Relaxed structures from a DFT study of these cases:
- bulk wurtzite Al0.67Sc0.33N; ordered alloy with zigzag chains of the rarer cation, stress-free
- bulk rock-salt TiN; stress-free
- a shorted capacitor of wurtzite Al0.67Sc0.33N (0001) between N-ended TiN(111) electrodes; 8 cation planes thick, ordered alloy with zigzag chains of the rarer cation, rock-salt TiN strained to fit the film, abrupt single-domain model

They can include metastable forms, forms that only their symmetry keeps from distorting, and reference structures, such as a clean host or a free molecule. Many lattices were held, and may come from another functional. Learned potentials proposed many of the starting structures, and made any amorphous part.

A periodic stack of film and electrode (16 Al, 48 N, 8 Sc and 20 Ti atoms), relaxed in r2SCAN+rVV10 with its third lattice vector free:
92
Lattice="5.6364 0 0 -2.8182 4.9051 0 0.2396 -0.7542 33.9015" pbc="T T T"
N 1.951 0.039 0.006
N 2.963 1.905 1.81
N 0.147 3.082 1.808
N 5.419 0.038 1.951
Sc 1.922 0.039 2.211
Al -0.935 1.707 2.451
Al 1.882 3.277 2.454
N -1.007 1.818 4.321
N 1.811 3.166 4.323
N 2.034 0.039 4.467
Sc -0.033 0.039 4.829
Al 2.842 1.706 4.902
Al 0.024 3.278 4.903
N 2.919 1.814 6.788
N 0.102 3.17 6.789
N 5.515 0.04 6.99
Sc 1.963 0.039 7.321
Al -0.936 1.722 7.382
Al 1.883 3.263 7.384
N -1.015 1.819 9.262
N 1.804 3.162 9.265
N 2.034 0.038 9.499
Sc -0.066 0.039 9.794
Al 2.85 1.731 9.874
Al 0.03 3.249 9.874
N 2.939 1.837 11.749
N 0.115 3.139 11.749
N 5.497 0.037 11.977
Sc 1.98 0.037 12.207
Al -0.938 1.727 12.381
Al 1.879 3.249 12.369
N 1.805 3.139 14.249
N 2.078 0.034 14.333
N -1.012 1.833 14.276
Sc -0.001 0.024 14.659
Al 2.831 1.686 14.844
Al 0.03 3.297 14.844
N 2.882 1.792 16.748
N 0.082 3.191 16.749
N 5.507 0.027 16.77
Al -0.934 1.672 17.158
Al 1.889 3.303 17.27
Sc 1.89 0.034 17.524
N 1.904 3.291 19.237
N 0.511 0.85 19.277
N 3.319 0.82 19.268
N -0.933 3.296 19.269
Ti -0.91 1.662 20.271
Ti 1.915 1.664 20.281
Ti -2.326 4.119 20.283
Ti 0.497 4.107 20.278
N 1.907 0.023 21.642
N 4.722 0.021 21.643
N 0.499 2.476 21.642
N 3.315 2.477 21.643
Ti 0.499 0.843 22.905
Ti 3.317 0.843 22.904
Ti -0.911 3.296 22.903
Ti 1.907 3.295 22.903
N -0.91 1.663 24.159
N 1.908 1.663 24.157
N -2.317 4.116 24.156
N 0.501 4.116 24.156
Ti 1.91 0.032 25.421
Ti 4.73 0.03 25.42
Ti 0.5 2.483 25.413
Ti 3.319 2.482 25.413
N 0.5 0.854 26.683
N 3.318 0.854 26.682
N -0.909 3.306 26.678
N 1.91 3.307 26.678
Ti -0.909 1.674 27.924
Ti 1.909 1.681 27.934
Ti -2.316 4.133 27.958
Ti 0.49 4.133 27.954
N 1.908 0.042 29.211
N 4.734 0.051 29.19
N 0.501 2.488 29.197
N 3.33 2.49 29.19
Ti 3.312 0.84 30.503
Ti 0.542 0.85 30.522
Ti -0.889 3.284 30.601
Ti 1.91 3.353 30.553
N -2.303 4.141 31.508
N 0.51 4.145 31.49
N -0.934 1.617 31.714
N 1.881 1.703 31.706
N -0.893 1.23 33.104
N 1.916 2.219 33.055
Sc 5.834 -0.724 33.633
Al 3.022 0.909 33.882
Al 0.201 2.558 33.877
